Relaxed structures: Fm-3m CsH(100) on P63/mmc BaAgP(10-10)

2 cells of CsH(100) on 1 of BaAgP(10-10), with [011] along [1-210]; the film is strained by +0.4% and −0.7% in the plane and +0.2% along its normal. The learned potential PET-MAD placed the film on the substrate, for up to three pairs of terminations. DFT then relaxed up to 6 Å on each side of the interface, with the rest of the substrate held and the rest of the film rigid, and the same atoms of each slab alone.

The interface (12 Ag, 12 Ba, 12 Cs, 12 H and 12 P atoms), relaxed in r2SCAN+rVV10:
60
Lattice="4.4837 0 0 0 8.8647 0 0 0 56" pbc="T T F"
Ag 2.243 6.646 7.239
P 0.002 6.645 8.204
Ba 2.246 0.033 9.519
Ba 2.241 4.402 9.521
P 0 2.22 10.744
Ag 4.482 6.648 10.778
P 2.24 6.653 12.047
Ag 2.246 2.215 12.095
Ba 0 0 13.374
Ba 0 4.432 13.374
P 2.242 2.216 14.668
Ag 2.242 6.649 14.668
Ag 0 2.216 15.962
P 0 6.649 15.962
Ba 2.242 0 17.257
Ba 2.242 4.432 17.257
P 0 2.216 18.551
Ag 0 6.649 18.551
Ag 2.242 2.216 19.845
P 2.242 6.649 19.845
Ba 0 0 21.14
Ba 0 4.432 21.14
P 2.242 2.216 22.434
Ag 2.242 6.649 22.434
Ag 0 2.216 23.728
P 0 6.649 23.728
Ba 2.242 0 25.023
Ba 2.242 4.432 25.023
P 0 2.217 26.342
Ag 0 6.647 26.301
Ag 2.242 2.22 27.613
P 2.242 6.648 27.625
Ba 0 4.517 28.916
Ba 0.001 8.786 28.901
P 2.243 2.212 30.153
Ag 0 2.206 31.389
H 0 6.621 31.551
Cs 2.243 8.659 32.737
Cs 2.242 4.598 32.757
H 0.003 2.194 33.192
Cs 4.481 2.178 36.083
H 2.239 4.473 36.069
Cs 4.481 6.61 36.127
H 2.239 8.747 36.061
H 0.005 2.179 39.229
Cs 2.247 4.395 39.229
H 0.005 6.611 39.229
Cs 2.247 8.828 39.229
Cs 0.005 2.179 42.393
H 2.247 4.395 42.393
Cs 0.005 6.611 42.393
H 2.247 8.828 42.393
H 4.481 2.177 45.577
Cs 2.259 4.404 45.564
H 4.481 6.61 45.577
Cs 2.259 8.836 45.564
Cs 0.005 2.177 48.723
H 2.242 4.389 48.655
Cs 0.005 6.609 48.723
H 2.242 8.821 48.655

The strained slab of Fm-3m CsH(100) alone (12 Cs and 12 H atoms), relaxed in r2SCAN+rVV10:
24
Lattice="4.4837 0 0 0 8.8647 0 0 0 30.24" pbc="T T F"
Cs 2.232 4.396 7.189
Cs 2.232 8.827 7.188
H 4.463 2.176 7.271
H 4.462 6.602 7.304
H 2.23 4.392 10.339
H 2.23 8.834 10.34
Cs 0 2.18 10.37
Cs 4.482 6.613 10.399
H 0.011 2.179 13.557
Cs 2.253 4.395 13.557
H 0.011 6.611 13.557
Cs 2.253 8.828 13.557
Cs 0.011 2.179 16.721
H 2.253 4.395 16.721
Cs 0.011 6.611 16.721
H 2.253 8.828 16.721
H 0.003 2.178 19.906
Cs 2.265 4.404 19.892
H 0.003 6.61 19.906
Cs 2.265 8.836 19.892
H 2.248 4.389 22.984
H 2.248 8.821 22.984
Cs 0.011 2.177 23.052
Cs 0.011 6.609 23.052
